Relaxed structures from a DFT study of an adlayer of CH on Rh(111)

They can include metastable forms and reference structures, such as a clean host or a free molecule. Learned potentials proposed many of the starting structures, and made any amorphous part.

A slab (CHRh64), relaxed in rev-vdW-DF2 with the first 32 atoms held:
66
Lattice="10.7803 0 0 -5.3901 9.336 0 0 0 22.5" pbc="T T F"
Rh 0 1.556 6
Rh 2.695 1.556 6
Rh 5.39 1.556 6
Rh 8.085 1.556 6
Rh -1.347 3.89 6
Rh 1.347 3.89 6
Rh 4.043 3.89 6
Rh 6.738 3.89 6
Rh -2.695 6.224 6
Rh 0 6.224 6
Rh 2.695 6.224 6
Rh 5.39 6.224 6
Rh -4.043 8.558 6
Rh -1.348 8.558 6
Rh 1.348 8.558 6
Rh 4.043 8.558 6
Rh 1.347 0.778 8.2
Rh 4.043 0.778 8.2
Rh 6.738 0.778 8.2
Rh 9.433 0.778 8.2
Rh 0 3.112 8.2
Rh 2.695 3.112 8.2
Rh 5.39 3.112 8.2
Rh 8.085 3.112 8.2
Rh -1.347 5.446 8.2
Rh 1.347 5.446 8.2
Rh 4.043 5.446 8.2
Rh 6.738 5.446 8.2
Rh -2.695 7.78 8.2
Rh 0 7.78 8.2
Rh 2.695 7.78 8.2
Rh 5.39 7.78 8.2
Rh 2.699 0.008 10.366
Rh 5.384 0.003 10.356
Rh 8.074 0.007 10.365
Rh 10.776 0.002 10.369
Rh 1.345 2.335 10.361
Rh 4.038 2.327 10.366
Rh 6.736 2.326 10.371
Rh 9.427 2.336 10.361
Rh -0.005 4.673 10.361
Rh 2.691 4.671 10.369
Rh 5.386 4.668 10.366
Rh 8.078 4.673 10.366
Rh -4.045 7.006 10.366
Rh -1.341 7.007 10.371
Rh 1.336 7.008 10.365
Rh 4.035 7.006 10.364
Rh -0.009 1.559 12.53
Rh 2.649 1.583 12.528
Rh 8.112 1.578 12.53
Rh -1.355 3.895 12.528
Rh 1.341 3.897 12.53
Rh 4.04 3.895 12.537
Rh 6.728 3.895 12.536
Rh -2.704 6.23 12.536
Rh -0.006 6.19 12.53
Rh 2.688 6.227 12.538
Rh 5.383 6.229 12.53
Rh -4.047 8.558 12.537
Rh 4.037 8.563 12.538
Rh 5.381 1.611 12.614
Rh -1.399 8.539 12.614
Rh 1.394 8.532 12.612
C 5.392 0.001 13.746
H 5.392 0.004 14.85

A slab (CHRh64), relaxed in rev-vdW-DF2 with the first 32 atoms held:
66
Lattice="10.7803 0 0 -5.3901 9.336 0 0 0 22.5" pbc="T T F"
Rh 0 1.556 6
Rh 2.695 1.556 6
Rh 5.39 1.556 6
Rh 8.085 1.556 6
Rh -1.347 3.89 6
Rh 1.347 3.89 6
Rh 4.043 3.89 6
Rh 6.738 3.89 6
Rh -2.695 6.224 6
Rh 0 6.224 6
Rh 2.695 6.224 6
Rh 5.39 6.224 6
Rh -4.043 8.558 6
Rh -1.348 8.558 6
Rh 1.348 8.558 6
Rh 4.043 8.558 6
Rh 1.347 0.778 8.2
Rh 4.043 0.778 8.2
Rh 6.738 0.778 8.2
Rh 9.433 0.778 8.2
Rh 0 3.112 8.2
Rh 2.695 3.112 8.2
Rh 5.39 3.112 8.2
Rh 8.085 3.112 8.2
Rh -1.347 5.446 8.2
Rh 1.347 5.446 8.2
Rh 4.043 5.446 8.2
Rh 6.738 5.446 8.2
Rh -2.695 7.78 8.2
Rh 0 7.78 8.2
Rh 2.695 7.78 8.2
Rh 5.39 7.78 8.2
Rh 6.725 7.009 10.35
Rh 8.084 0.001 10.367
Rh 10.773 0.001 10.369
Rh 1.338 2.338 10.366
Rh 4.036 2.338 10.36
Rh 6.737 2.339 10.367
Rh 9.428 2.329 10.352
Rh -2.694 4.675 10.376
Rh -0.01 4.673 10.373
Rh 2.686 4.674 10.366
Rh 5.391 4.672 10.365
Rh -1.353 6.997 10.375
Rh 1.349 7.008 10.352
Rh 4.038 7.007 10.369
Rh -2.698 9.334 10.365
Rh -0.005 9.333 10.367
Rh -0.014 1.573 12.53
Rh 2.686 1.558 12.527
Rh 5.391 1.555 12.528
Rh 8.085 1.573 12.527
Rh 1.381 3.87 12.539
Rh 4.036 3.897 12.527
Rh 6.691 3.874 12.537
Rh 2.673 6.227 12.53
Rh 5.397 6.226 12.529
Rh 1.333 8.55 12.527
Rh -4.041 8.551 12.529
Rh -1.358 8.606 12.537
Rh 4.036 8.561 12.535
Rh -1.348 3.881 12.641
Rh -2.721 6.239 12.649
Rh 0.007 6.229 12.64
C -1.362 5.454 13.837
H -1.362 5.455 14.94

A slab (C4H4Rh64), relaxed in rev-vdW-DF2 with the first 32 atoms held:
72
Lattice="10.7803 0 0 -5.3901 9.336 0 0 0 22.5" pbc="T T F"
Rh 0 1.556 6
Rh 2.695 1.556 6
Rh 5.39 1.556 6
Rh 8.085 1.556 6
Rh -1.347 3.89 6
Rh 1.347 3.89 6
Rh 4.043 3.89 6
Rh 6.738 3.89 6
Rh -2.695 6.224 6
Rh 0 6.224 6
Rh 2.695 6.224 6
Rh 5.39 6.224 6
Rh -4.043 8.558 6
Rh -1.348 8.558 6
Rh 1.348 8.558 6
Rh 4.043 8.558 6
Rh 1.347 0.778 8.2
Rh 4.043 0.778 8.2
Rh 6.738 0.778 8.2
Rh 9.433 0.778 8.2
Rh 0 3.112 8.2
Rh 2.695 3.112 8.2
Rh 5.39 3.112 8.2
Rh 8.085 3.112 8.2
Rh -1.347 5.446 8.2
Rh 1.347 5.446 8.2
Rh 4.043 5.446 8.2
Rh 6.738 5.446 8.2
Rh -2.695 7.78 8.2
Rh 0 7.78 8.2
Rh 2.695 7.78 8.2
Rh 5.39 7.78 8.2
Rh -0.003 0.02 10.376
Rh 2.691 0.003 10.353
Rh 5.387 0.02 10.376
Rh 8.081 0.003 10.353
Rh 1.353 2.332 10.364
Rh 4.041 2.329 10.363
Rh 6.743 2.332 10.364
Rh 9.431 2.329 10.363
Rh -0.004 4.688 10.376
Rh 2.691 4.671 10.353
Rh 5.387 4.688 10.376
Rh 8.081 4.671 10.353
Rh -4.038 7 10.364
Rh -1.349 6.997 10.363
Rh 1.353 7 10.364
Rh 4.041 6.997 10.363
Rh -0.007 1.603 12.533
Rh 5.383 1.603 12.533
Rh -0.007 6.271 12.533
Rh 5.383 6.271 12.533
Rh 2.69 1.569 12.616
Rh 8.08 1.569 12.616
Rh -1.324 3.864 12.621
Rh 1.311 3.869 12.621
Rh 4.066 3.864 12.621
Rh 6.701 3.869 12.621
Rh -2.701 6.237 12.616
Rh 2.69 6.237 12.616
Rh -4.079 8.537 12.621
Rh -1.324 8.532 12.621
Rh 1.311 8.537 12.621
Rh 4.066 8.532 12.621
C 2.691 4.661 13.786
C 8.081 4.662 13.786
C -2.699 9.329 13.787
C 2.69 9.329 13.786
H 2.689 4.666 14.889
H 8.08 4.666 14.889
H -2.701 9.333 14.89
H 2.689 9.334 14.89

A slab (C4H4Rh64), relaxed in rev-vdW-DF2 with the first 32 atoms held:
72
Lattice="10.7803 0 0 -5.3901 9.336 0 0 0 22.5" pbc="T T F"
Rh 0 1.556 6
Rh 2.695 1.556 6
Rh 5.39 1.556 6
Rh 8.085 1.556 6
Rh -1.347 3.89 6
Rh 1.347 3.89 6
Rh 4.043 3.89 6
Rh 6.738 3.89 6
Rh -2.695 6.224 6
Rh 0 6.224 6
Rh 2.695 6.224 6
Rh 5.39 6.224 6
Rh -4.043 8.558 6
Rh -1.348 8.558 6
Rh 1.348 8.558 6
Rh 4.043 8.558 6
Rh 1.347 0.778 8.2
Rh 4.043 0.778 8.2
Rh 6.738 0.778 8.2
Rh 9.433 0.778 8.2
Rh 0 3.112 8.2
Rh 2.695 3.112 8.2
Rh 5.39 3.112 8.2
Rh 8.085 3.112 8.2
Rh -1.347 5.446 8.2
Rh 1.347 5.446 8.2
Rh 4.043 5.446 8.2
Rh 6.738 5.446 8.2
Rh -2.695 7.78 8.2
Rh 0 7.78 8.2
Rh 2.695 7.78 8.2
Rh 5.39 7.78 8.2
Rh 2.692 0.015 10.367
Rh 5.383 0.004 10.357
Rh 8.082 0.015 10.367
Rh 10.773 0.004 10.356
Rh 1.362 2.325 10.371
Rh 4.028 2.329 10.367
Rh 6.752 2.325 10.371
Rh 9.418 2.329 10.367
Rh -0.003 4.683 10.367
Rh 2.688 4.672 10.356
Rh 5.387 4.683 10.367
Rh 8.078 4.672 10.356
Rh -1.333 6.993 10.371
Rh 1.333 6.997 10.367
Rh 4.057 6.993 10.371
Rh 6.723 6.997 10.367
Rh 2.684 1.562 12.513
Rh 8.075 1.562 12.513
Rh -0.011 6.23 12.513
Rh 5.379 6.23 12.513
Rh -0.009 1.598 12.621
Rh 5.381 1.599 12.621
Rh -1.326 3.878 12.621
Rh 1.306 3.877 12.621
Rh 4.064 3.878 12.621
Rh 6.697 3.877 12.621
Rh -2.704 6.266 12.621
Rh 2.686 6.266 12.621
Rh -4.021 8.546 12.621
Rh -1.389 8.544 12.621
Rh 1.37 8.545 12.621
Rh 4.002 8.545 12.621
C 5.381 0.006 13.789
C 10.771 0.006 13.79
C 2.685 4.674 13.79
C 8.075 4.674 13.79
H 5.377 0.008 14.892
H 10.767 0.008 14.893
H 2.681 4.676 14.893
H 8.072 4.676 14.893

A slab (C4H4Rh64), relaxed in rev-vdW-DF2 with the first 32 atoms held:
72
Lattice="10.7803 0 0 -5.3901 9.336 0 0 0 22.5" pbc="T T F"
Rh 0 1.556 6
Rh 2.695 1.556 6
Rh 5.39 1.556 6
Rh 8.085 1.556 6
Rh -1.347 3.89 6
Rh 1.347 3.89 6
Rh 4.043 3.89 6
Rh 6.738 3.89 6
Rh -2.695 6.224 6
Rh 0 6.224 6
Rh 2.695 6.224 6
Rh 5.39 6.224 6
Rh -4.043 8.558 6
Rh -1.348 8.558 6
Rh 1.348 8.558 6
Rh 4.043 8.558 6
Rh 1.347 0.778 8.2
Rh 4.043 0.778 8.2
Rh 6.738 0.778 8.2
Rh 9.433 0.778 8.2
Rh 0 3.112 8.2
Rh 2.695 3.112 8.2
Rh 5.39 3.112 8.2
Rh 8.085 3.112 8.2
Rh -1.347 5.446 8.2
Rh 1.347 5.446 8.2
Rh 4.043 5.446 8.2
Rh 6.738 5.446 8.2
Rh -2.695 7.78 8.2
Rh 0 7.78 8.2
Rh 2.695 7.78 8.2
Rh 5.39 7.78 8.2
Rh 2.696 0.003 10.348
Rh -1.343 2.341 10.344
Rh 0 0.015 10.364
Rh 5.383 0.013 10.375
Rh 8.076 0.004 10.37
Rh 1.356 2.333 10.372
Rh 4.026 2.33 10.358
Rh 6.742 2.333 10.373
Rh 0 4.682 10.381
Rh 2.692 4.664 10.357
Rh 5.387 4.679 10.37
Rh 8.081 4.666 10.356
Rh -4.034 6.997 10.367
Rh -1.348 6.994 10.36
Rh 1.338 6.989 10.352
Rh 4.044 6.994 10.363
Rh -0.058 1.583 12.537
Rh 0 6.281 12.526
Rh 5.377 6.259 12.522
Rh 4.069 8.536 12.542
Rh 8.097 1.519 12.638
Rh 2.694 1.564 12.608
Rh 5.408 1.577 12.642
Rh -1.331 3.86 12.614
Rh 1.308 3.867 12.616
Rh 4.074 3.858 12.616
Rh 6.7 3.901 12.625
Rh -2.693 6.237 12.615
Rh 2.69 6.282 12.612
Rh -4.1 8.541 12.615
Rh -1.349 8.524 12.622
Rh 1.333 8.553 12.649
C -2.695 4.668 13.789
C 2.686 4.681 13.761
C -2.721 9.315 13.779
C 6.746 0.782 13.86
H -2.699 4.677 14.892
H 2.689 4.691 14.865
H -2.725 9.313 14.883
H 6.748 0.794 14.962

A slab (C4H4Rh64), relaxed in rev-vdW-DF2 with the first 32 atoms held:
72
Lattice="10.7803 0 0 -5.3901 9.336 0 0 0 22.5" pbc="T T F"
Rh 0 1.556 6
Rh 2.695 1.556 6
Rh 5.39 1.556 6
Rh 8.085 1.556 6
Rh -1.347 3.89 6
Rh 1.347 3.89 6
Rh 4.043 3.89 6
Rh 6.738 3.89 6
Rh -2.695 6.224 6
Rh 0 6.224 6
Rh 2.695 6.224 6
Rh 5.39 6.224 6
Rh -4.043 8.558 6
Rh -1.348 8.558 6
Rh 1.348 8.558 6
Rh 4.043 8.558 6
Rh 1.347 0.778 8.2
Rh 4.043 0.778 8.2
Rh 6.738 0.778 8.2
Rh 9.433 0.778 8.2
Rh 0 3.112 8.2
Rh 2.695 3.112 8.2
Rh 5.39 3.112 8.2
Rh 8.085 3.112 8.2
Rh -1.347 5.446 8.2
Rh 1.347 5.446 8.2
Rh 4.043 5.446 8.2
Rh 6.738 5.446 8.2
Rh -2.695 7.78 8.2
Rh 0 7.78 8.2
Rh 2.695 7.78 8.2
Rh 5.39 7.78 8.2
Rh 0.005 -0.001 10.361
Rh 2.687 0.018 10.369
Rh 5.384 0.007 10.351
Rh 8.083 0.019 10.373
Rh -1.338 2.326 10.375
Rh 1.355 2.328 10.356
Rh 4.047 2.334 10.371
Rh 6.736 2.326 10.369
Rh -0.006 4.661 10.361
Rh 2.702 4.667 10.375
Rh 5.383 4.668 10.351
Rh 8.078 4.674 10.363
Rh -1.344 7.008 10.365
Rh 1.344 7.004 10.358
Rh 4.045 6.999 10.368
Rh 6.733 6.998 10.366
Rh 8.089 1.593 12.537
Rh -1.383 3.913 12.536
Rh -0.007 6.196 12.532
Rh -2.662 6.253 12.54
Rh 2.649 6.258 12.54
Rh 2.706 1.579 12.607
Rh 5.385 1.564 12.622
Rh 4.03 3.886 12.618
Rh 6.78 3.865 12.618
Rh 1.341 3.953 12.623
Rh 5.39 6.239 12.611
Rh -4.027 8.512 12.622
Rh -1.385 8.543 12.622
Rh 1.369 8.533 12.615
Rh 4 8.53 12.624
Rh -0.019 1.569 12.697
C 1.409 2.413 13.821
C 5.41 4.663 13.78
C 5.372 9.246 13.821
C 0.002 9.321 13.791
H 1.475 2.416 14.921
H 5.412 4.662 14.884
H 5.402 9.195 14.922
H -0.002 9.327 14.894

A slab (C6H6Rh64), relaxed in rev-vdW-DF2 with the first 32 atoms held:
76
Lattice="10.7803 0 0 -5.3901 9.336 0 0 0 22.5" pbc="T T F"
Rh 0 1.556 6
Rh 2.695 1.556 6
Rh 5.39 1.556 6
Rh 8.085 1.556 6
Rh -1.347 3.89 6
Rh 1.347 3.89 6
Rh 4.043 3.89 6
Rh 6.738 3.89 6
Rh -2.695 6.224 6
Rh 0 6.224 6
Rh 2.695 6.224 6
Rh 5.39 6.224 6
Rh -4.043 8.558 6
Rh -1.348 8.558 6
Rh 1.348 8.558 6
Rh 4.043 8.558 6
Rh 1.347 0.778 8.2
Rh 4.043 0.778 8.2
Rh 6.738 0.778 8.2
Rh 9.433 0.778 8.2
Rh 0 3.112 8.2
Rh 2.695 3.112 8.2
Rh 5.39 3.112 8.2
Rh 8.085 3.112 8.2
Rh -1.347 5.446 8.2
Rh 1.347 5.446 8.2
Rh 4.043 5.446 8.2
Rh 6.738 5.446 8.2
Rh -2.695 7.78 8.2
Rh 0 7.78 8.2
Rh 2.695 7.78 8.2
Rh 5.39 7.78 8.2
Rh 1.345 7 10.35
Rh 2.689 0.012 10.365
Rh 5.381 0.001 10.355
Rh 8.078 0.009 10.387
Rh 1.351 2.331 10.351
Rh 4.048 2.335 10.372
Rh 6.751 2.334 10.384
Rh 9.43 2.323 10.38
Rh -2.694 4.674 10.354
Rh -0.001 4.663 10.373
Rh 2.697 4.668 10.382
Rh 5.389 4.673 10.35
Rh -1.329 7 10.373
Rh 4.043 7.005 10.365
Rh 6.729 6.989 10.372
Rh -5.387 9.331 10.36
Rh 8.078 1.561 12.53
Rh 2.706 1.576 12.611
Rh 5.383 1.572 12.62
Rh -1.351 3.892 12.616
Rh 1.339 3.905 12.622
Rh 4.03 3.886 12.622
Rh -0.008 6.2 12.615
Rh 2.694 6.232 12.614
Rh 5.36 6.241 12.616
Rh -2.675 6.27 12.627
Rh -4.033 8.52 12.628
Rh -1.413 8.566 12.627
Rh 4.021 8.55 12.621
Rh -0.014 1.56 12.713
Rh 6.736 3.89 12.716
Rh 1.334 8.57 12.717
C 5.285 0.062 13.847
C 1.413 2.389 13.845
C -2.611 4.723 13.849
C 5.301 4.713 13.846
C 1.345 6.917 13.845
C 5.371 9.24 13.845
H 5.22 0.069 14.947
H 1.484 2.392 14.945
H -2.576 4.776 14.95
H 5.262 4.776 14.946
H 1.31 6.851 14.945
H 5.395 9.184 14.945

A slab (C6H6Rh64), relaxed in rev-vdW-DF2 with the first 32 atoms held:
76
Lattice="10.7803 0 0 -5.3901 9.336 0 0 0 22.5" pbc="T T F"
Rh 0 1.556 6
Rh 2.695 1.556 6
Rh 5.39 1.556 6
Rh 8.085 1.556 6
Rh -1.347 3.89 6
Rh 1.347 3.89 6
Rh 4.043 3.89 6
Rh 6.738 3.89 6
Rh -2.695 6.224 6
Rh 0 6.224 6
Rh 2.695 6.224 6
Rh 5.39 6.224 6
Rh -4.043 8.558 6
Rh -1.348 8.558 6
Rh 1.348 8.558 6
Rh 4.043 8.558 6
Rh 1.347 0.778 8.2
Rh 4.043 0.778 8.2
Rh 6.738 0.778 8.2
Rh 9.433 0.778 8.2
Rh 0 3.112 8.2
Rh 2.695 3.112 8.2
Rh 5.39 3.112 8.2
Rh 8.085 3.112 8.2
Rh -1.347 5.446 8.2
Rh 1.347 5.446 8.2
Rh 4.043 5.446 8.2
Rh 6.738 5.446 8.2
Rh -2.695 7.78 8.2
Rh 0 7.78 8.2
Rh 2.695 7.78 8.2
Rh 5.39 7.78 8.2
Rh 4.044 6.998 10.349
Rh -0.002 0.017 10.384
Rh 2.688 0.009 10.35
Rh 5.39 0.001 10.375
Rh 8.087 0.009 10.352
Rh -1.346 2.332 10.361
Rh 1.353 2.332 10.364
Rh 4.05 2.329 10.375
Rh 6.734 2.33 10.376
Rh -2.688 4.675 10.352
Rh 0.002 4.674 10.367
Rh 2.684 4.677 10.35
Rh 5.389 4.678 10.386
Rh -4.04 6.998 10.351
Rh -1.342 6.997 10.383
Rh 1.345 6.998 10.385
Rh -0.006 1.614 12.534
Rh 5.38 6.317 12.528
Rh 2.664 1.545 12.621
Rh 8.111 1.541 12.621
Rh 5.384 1.632 12.635
Rh -1.335 3.877 12.622
Rh 1.32 3.878 12.629
Rh -2.736 6.21 12.619
Rh 2.729 6.207 12.624
Rh -4.062 8.536 12.631
Rh 4.045 8.533 12.631
Rh 4.041 3.889 12.708
Rh 6.723 3.887 12.698
Rh -0.007 6.266 12.65
Rh -1.342 8.563 12.691
Rh 1.328 8.561 12.689
C 2.627 0.027 13.854
C 8.136 0.027 13.854
C 5.384 3.101 13.939
C -2.641 4.697 13.853
C 2.621 4.697 13.861
C -0.008 7.758 13.928
H 2.577 0.066 14.954
H 8.182 0.067 14.955
H 5.384 3.037 15.039
H -2.585 4.739 14.953
H 2.562 4.738 14.961
H -0.011 7.703 15.027

A slab (C6H6Rh64), relaxed in rev-vdW-DF2 with the first 32 atoms held:
76
Lattice="10.7803 0 0 -5.3901 9.336 0 0 0 22.5" pbc="T T F"
Rh 0 1.556 6
Rh 2.695 1.556 6
Rh 5.39 1.556 6
Rh 8.085 1.556 6
Rh -1.347 3.89 6
Rh 1.347 3.89 6
Rh 4.043 3.89 6
Rh 6.738 3.89 6
Rh -2.695 6.224 6
Rh 0 6.224 6
Rh 2.695 6.224 6
Rh 5.39 6.224 6
Rh -4.043 8.558 6
Rh -1.348 8.558 6
Rh 1.348 8.558 6
Rh 4.043 8.558 6
Rh 1.347 0.778 8.2
Rh 4.043 0.778 8.2
Rh 6.738 0.778 8.2
Rh 9.433 0.778 8.2
Rh 0 3.112 8.2
Rh 2.695 3.112 8.2
Rh 5.39 3.112 8.2
Rh 8.085 3.112 8.2
Rh -1.347 5.446 8.2
Rh 1.347 5.446 8.2
Rh 4.043 5.446 8.2
Rh 6.738 5.446 8.2
Rh -2.695 7.78 8.2
Rh 0 7.78 8.2
Rh 2.695 7.78 8.2
Rh 5.39 7.78 8.2
Rh 5.377 4.673 10.346
Rh 1.35 7.002 10.35
Rh 2.687 0.017 10.369
Rh 5.388 0 10.353
Rh 1.351 2.333 10.355
Rh 4.048 2.334 10.368
Rh 6.744 2.324 10.379
Rh 9.435 2.328 10.387
Rh -2.692 4.667 10.372
Rh 0.017 4.659 10.361
Rh 2.697 4.669 10.384
Rh -1.337 7.008 10.354
Rh 4.042 7.006 10.374
Rh 6.736 6.994 10.363
Rh 2.695 9.331 10.381
Rh 5.387 9.334 10.357
Rh -2.675 6.29 12.547
Rh 2.703 1.586 12.608
Rh 5.351 1.553 12.62
Rh 8.073 1.593 12.639
Rh -1.394 3.921 12.645
Rh 1.331 3.913 12.619
Rh 4.046 3.89 12.626
Rh -0.059 6.178 12.613
Rh 2.687 6.228 12.611
Rh 5.388 6.223 12.623
Rh -4.042 8.508 12.626
Rh -1.414 8.555 12.623
Rh 4.013 8.55 12.614
Rh 0.002 1.547 12.71
Rh 6.737 3.887 12.703
Rh 1.326 8.564 12.702
C 5.276 0.048 13.843
C 1.409 2.393 13.841
C 1.32 6.897 13.824
C 5.372 9.239 13.84
C 8.112 3.104 13.907
C 5.339 4.703 13.863
H 5.211 0.056 14.944
H 1.48 2.395 14.942
H 1.279 6.837 14.924
H 5.397 9.182 14.941
H 8.16 3.075 15.007
H 5.277 4.736 14.963

A slab (C6H6Rh64), relaxed in rev-vdW-DF2 with the first 32 atoms held:
76
Lattice="10.7803 0 0 -5.3901 9.336 0 0 0 22.5" pbc="T T F"
Rh 0 1.556 6
Rh 2.695 1.556 6
Rh 5.39 1.556 6
Rh 8.085 1.556 6
Rh -1.347 3.89 6
Rh 1.347 3.89 6
Rh 4.043 3.89 6
Rh 6.738 3.89 6
Rh -2.695 6.224 6
Rh 0 6.224 6
Rh 2.695 6.224 6
Rh 5.39 6.224 6
Rh -4.043 8.558 6
Rh -1.348 8.558 6
Rh 1.348 8.558 6
Rh 4.043 8.558 6
Rh 1.347 0.778 8.2
Rh 4.043 0.778 8.2
Rh 6.738 0.778 8.2
Rh 9.433 0.778 8.2
Rh 0 3.112 8.2
Rh 2.695 3.112 8.2
Rh 5.39 3.112 8.2
Rh 8.085 3.112 8.2
Rh -1.347 5.446 8.2
Rh 1.347 5.446 8.2
Rh 4.043 5.446 8.2
Rh 6.738 5.446 8.2
Rh -2.695 7.78 8.2
Rh 0 7.78 8.2
Rh 2.695 7.78 8.2
Rh 5.39 7.78 8.2
Rh -4.045 7.01 10.348
Rh 1.346 7.011 10.349
Rh -1.347 2.338 10.39
Rh 1.346 2.346 10.354
Rh 4.043 2.338 10.39
Rh 6.736 2.346 10.355
Rh 0.004 4.662 10.359
Rh 2.698 4.661 10.357
Rh 5.394 4.662 10.358
Rh 8.088 4.661 10.357
Rh -1.349 7.012 10.362
Rh 4.041 7.012 10.363
Rh -2.692 9.333 10.379
Rh -0.003 9.333 10.38
Rh 2.698 9.333 10.379
Rh 5.387 9.333 10.38
Rh -1.357 3.964 12.535
Rh 4.033 3.963 12.535
Rh 1.344 3.869 12.613
Rh 6.734 3.869 12.614
Rh -2.672 6.198 12.609
Rh -0.038 6.195 12.615
Rh 2.718 6.198 12.609
Rh 5.352 6.194 12.615
Rh -4.045 8.527 12.617
Rh 1.345 8.527 12.617
Rh -1.352 8.598 12.64
Rh 4.038 8.598 12.64
Rh -0.014 1.547 12.707
Rh 2.694 1.548 12.716
Rh 5.376 1.547 12.707
Rh 8.085 1.548 12.715
C 1.34 6.97 13.794
C 6.73 6.971 13.794
C 4.035 0.73 13.942
C 9.426 0.731 13.942
C 1.336 2.398 13.906
C 6.726 2.398 13.905
H 1.339 6.974 14.897
H 6.729 6.974 14.897
H 4.036 0.654 15.04
H 9.426 0.655 15.04
H 1.331 2.481 15.004
H 6.722 2.481 15.004

A slab (C8H8Rh64), relaxed in rev-vdW-DF2 with the first 32 atoms held:
80
Lattice="10.7803 0 0 -5.3901 9.336 0 0 0 22.5" pbc="T T F"
Rh 0 1.556 6
Rh 2.695 1.556 6
Rh 5.39 1.556 6
Rh 8.085 1.556 6
Rh -1.347 3.89 6
Rh 1.347 3.89 6
Rh 4.043 3.89 6
Rh 6.738 3.89 6
Rh -2.695 6.224 6
Rh 0 6.224 6
Rh 2.695 6.224 6
Rh 5.39 6.224 6
Rh -4.043 8.558 6
Rh -1.348 8.558 6
Rh 1.348 8.558 6
Rh 4.043 8.558 6
Rh 1.347 0.778 8.2
Rh 4.043 0.778 8.2
Rh 6.738 0.778 8.2
Rh 9.433 0.778 8.2
Rh 0 3.112 8.2
Rh 2.695 3.112 8.2
Rh 5.39 3.112 8.2
Rh 8.085 3.112 8.2
Rh -1.347 5.446 8.2
Rh 1.347 5.446 8.2
Rh 4.043 5.446 8.2
Rh 6.738 5.446 8.2
Rh -2.695 7.78 8.2
Rh 0 7.78 8.2
Rh 2.695 7.78 8.2
Rh 5.39 7.78 8.2
Rh 1.346 2.354 10.349
Rh 6.736 2.354 10.349
Rh -4.044 7.022 10.349
Rh 1.346 7.022 10.349
Rh -1.347 2.331 10.382
Rh 4.044 2.331 10.382
Rh -2.689 4.666 10.373
Rh -0.001 4.665 10.375
Rh 2.702 4.666 10.373
Rh 5.389 4.665 10.375
Rh -1.346 6.999 10.383
Rh 4.044 6.999 10.383
Rh -2.688 9.334 10.373
Rh -0.001 9.333 10.375
Rh 2.702 9.334 10.373
Rh 5.389 9.333 10.376
Rh 1.35 3.83 12.61
Rh 6.74 3.83 12.61
Rh -1.351 3.958 12.632
Rh 4.039 3.958 12.632
Rh -4.04 8.498 12.61
Rh 1.351 8.498 12.61
Rh -1.351 8.626 12.632
Rh 4.04 8.626 12.632
Rh -0.01 1.543 12.703
Rh 2.701 1.546 12.697
Rh 5.38 1.544 12.703
Rh 8.091 1.546 12.697
Rh -2.689 6.214 12.697
Rh -0.01 6.212 12.703
Rh 2.701 6.214 12.697
Rh 5.38 6.212 12.703
C 4.037 0.751 13.944
C 9.427 0.751 13.943
C 1.345 2.377 13.909
C 6.735 2.377 13.909
C -1.353 5.419 13.944
C 4.037 5.419 13.944
C -4.045 7.045 13.909
C 1.345 7.045 13.909
H 4.031 0.688 15.043
H 9.42 0.687 15.042
H 1.349 2.454 15.008
H 6.739 2.454 15.008
H -1.359 5.356 15.043
H 4.031 5.356 15.043
H -4.042 7.122 15.008
H 1.348 7.122 15.008

A slab (C8H8Rh64), relaxed in rev-vdW-DF2 with the first 32 atoms held:
80
Lattice="10.7803 0 0 -5.3901 9.336 0 0 0 22.5" pbc="T T F"
Rh 0 1.556 6
Rh 2.695 1.556 6
Rh 5.39 1.556 6
Rh 8.085 1.556 6
Rh -1.347 3.89 6
Rh 1.347 3.89 6
Rh 4.043 3.89 6
Rh 6.738 3.89 6
Rh -2.695 6.224 6
Rh 0 6.224 6
Rh 2.695 6.224 6
Rh 5.39 6.224 6
Rh -4.043 8.558 6
Rh -1.348 8.558 6
Rh 1.348 8.558 6
Rh 4.043 8.558 6
Rh 1.347 0.778 8.2
Rh 4.043 0.778 8.2
Rh 6.738 0.778 8.2
Rh 9.433 0.778 8.2
Rh 0 3.112 8.2
Rh 2.695 3.112 8.2
Rh 5.39 3.112 8.2
Rh 8.085 3.112 8.2
Rh -1.347 5.446 8.2
Rh 1.347 5.446 8.2
Rh 4.043 5.446 8.2
Rh 6.738 5.446 8.2
Rh -2.695 7.78 8.2
Rh 0 7.78 8.2
Rh 2.695 7.78 8.2
Rh 5.39 7.78 8.2
Rh 2.705 4.674 10.348
Rh 8.081 4.673 10.35
Rh 2.695 0.02 10.353
Rh 5.399 0.011 10.394
Rh 8.082 0.006 10.353
Rh 1.343 2.327 10.38
Rh 4.044 2.342 10.352
Rh 6.737 2.33 10.354
Rh 9.426 2.325 10.39
Rh 0 4.664 10.374
Rh 5.396 4.657 10.388
Rh -1.343 7 10.371
Rh 1.345 6.997 10.37
Rh 4.053 6.998 10.383
Rh 6.735 6.999 10.379
Rh -5.389 9.334 10.378
Rh 2.727 1.521 12.62
Rh -0.003 1.623 12.643
Rh 5.358 1.605 12.603
Rh 4.033 3.884 12.61
Rh -2.683 6.198 12.614
Rh 2.695 6.189 12.623
Rh -0.005 6.297 12.627
Rh 5.389 6.263 12.642
Rh 8.064 1.517 12.707
Rh -1.315 3.899 12.697
Rh 1.341 3.885 12.7
Rh 6.747 3.908 12.701
Rh 1.354 8.523 12.706
Rh -4.047 8.558 12.702
Rh -1.341 8.555 12.709
Rh 4.07 8.551 12.689
C 2.694 0.054 13.916
C 6.628 2.321 13.876
C 0.013 3.094 13.944
C 2.75 4.693 13.868
C -2.661 4.757 13.9
C -0.003 7.744 13.947
C 5.408 7.733 13.941
C 2.722 9.281 13.936
H 2.693 0.131 15.015
H 6.601 2.257 14.976
H 0.003 3.04 15.043
H 2.811 4.736 14.968
H -2.649 4.794 15.001
H -0.004 7.671 15.046
H 5.4 7.675 15.041
H 2.702 9.294 15.037
